Relaxed structures from a DFT study of one F atom on free-standing monolayer h-BN with a single B vacancy

They can include metastable forms, forms that only their symmetry keeps from distorting, and reference structures, such as a clean host or a free molecule. Many lattices were held, and may come from another functional. Learned potentials proposed many of the starting structures, and made any amorphous part.

A sheet (35 B, 1 F and 36 N atoms), relaxed in r2SCAN+rVV10:
72
Lattice="14.9898 0 0 -7.4949 12.9816 0 0 0 14" pbc="T T F"
N 0.02 1.589 6.102
N 6.129 12.169 6.103
B 12.482 0.007 6.271
N 12.488 1.444 6.326
B 13.73 2.167 6.271
N -1.256 3.619 6.342
N 3.733 12.259 6.341
B 9.985 0.003 6.399
N 9.988 1.445 6.423
B 11.239 2.165 6.395
N 11.237 3.608 6.423
B 0 4.327 6.418
B 12.485 4.332 6.399
N -2.502 5.773 6.447
B 3.747 10.817 6.418
N 1.244 12.261 6.447
B 7.493 0.001 6.508
N 7.49 1.443 6.539
B 1.258 2.147 6.515
B 8.74 2.165 6.498
N 1.251 3.606 6.497
N 8.74 3.608 6.535
B 9.989 4.329 6.498
N 0 5.769 6.451
N 9.99 5.772 6.539
B -1.25 6.49 6.452
B 1.249 6.49 6.496
B 11.24 6.491 6.508
N -3.748 7.933 6.545
N -1.249 7.932 6.475
N 1.249 7.932 6.485
N 3.747 7.933 6.55
B -2.497 8.652 6.524
B 0 8.653 6.475
B 2.498 8.654 6.496
N 0 10.096 6.474
N 2.498 10.096 6.451
N 4.997 10.095 6.497
B -1.247 10.817 6.524
B 1.249 10.818 6.452
B 6.264 10.818 6.515
N -1.249 12.26 6.545
B 5.002 -0.001 6.638
B 6.242 2.164 6.614
N 3.744 3.602 6.637
N 6.243 3.606 6.622
B 2.498 4.326 6.569
B 4.994 4.326 6.625
B 7.492 4.328 6.593
N 2.497 5.769 6.55
N 4.995 5.77 6.609
N 7.493 5.771 6.621
B 3.747 6.491 6.575
B 6.245 6.493 6.624
B 8.741 6.493 6.614
N 6.247 7.938 6.636
B -4.994 8.649 6.638
B 4.997 8.655 6.569
N -2.494 10.093 6.567
N 4.992 1.442 6.681
B 3.739 2.161 6.716
N 8.742 7.937 6.68
B 7.493 8.662 6.715
N -4.985 10.088 6.718
B -3.736 10.811 6.676
N -3.735 12.253 6.718
N 2.484 1.435 6.806
N 7.494 10.112 6.806
B 2.54 0.006 6.943
B 8.759 10.778 6.944
N -6.066 12.156 7.308
F -7.18 12.799 7.898

A sheet (35 B, 1 F and 36 N atoms), relaxed in r2SCAN+rVV10:
72
Lattice="14.9898 0 0 -7.4949 12.9816 0 0 0 14" pbc="T T F"
N 0.003 0.001 5.839
N -0.026 1.39 6.12
N 12.486 1.448 6.194
B 1.235 2.112 6.187
B 13.734 2.145 6.192
B 11.243 2.166 6.242
N -1.234 3.588 6.242
N 1.25 3.566 6.212
N 3.755 3.588 6.248
B 0.013 4.308 6.237
B 2.502 4.303 6.239
B 12.521 0.019 6.271
N 2.493 1.406 6.268
N 5.002 1.427 6.322
N 7.504 1.435 6.32
N 10.001 1.44 6.288
B 3.753 2.147 6.282
B 6.254 2.155 6.304
B 8.752 2.16 6.295
N 6.254 3.598 6.274
N 8.753 3.603 6.282
N 11.251 3.605 6.256
B -2.484 4.316 6.266
B 5.006 4.32 6.259
B 7.505 4.325 6.283
B 10.003 4.326 6.285
N -2.479 5.758 6.302
N 0.02 5.754 6.272
N 2.515 5.753 6.258
N 5.013 5.766 6.262
N 7.509 5.768 6.299
N 10.008 5.767 6.325
B -3.728 6.481 6.342
B -1.228 6.478 6.313
B 1.269 6.48 6.28
B 3.766 6.488 6.272
B 6.264 6.495 6.288
N 1.276 7.925 6.313
N 3.778 7.938 6.301
N 6.273 7.943 6.314
B 2.526 8.653 6.316
B 5.03 8.673 6.326
N 2.531 10.097 6.334
N 5.047 10.126 6.348
B 3.785 10.824 6.337
N 3.783 12.265 6.338
N 6.304 12.316 6.253
B 2.524 12.98 6.325
B 8.759 6.49 6.355
N -3.723 7.922 6.412
N -1.224 7.921 6.365
B -2.473 8.64 6.428
B 0.026 8.645 6.353
B 7.519 8.665 6.428
N 0.025 10.089 6.374
B -1.227 10.806 6.416
B 1.277 10.812 6.353
B 6.312 10.859 6.397
N -1.23 12.25 6.396
N 1.273 12.256 6.35
B -4.948 12.978 6.389
B -2.48 12.967 6.39
B 0.02 12.974 6.354
N 8.764 7.93 6.45
B -4.97 8.641 6.518
N -2.477 10.084 6.48
N -3.737 12.239 6.463
N 7.53 10.11 6.572
B -3.73 10.793 6.583
N -4.964 10.069 6.732
B 8.758 10.674 7.087
F -6.303 11.498 8.161
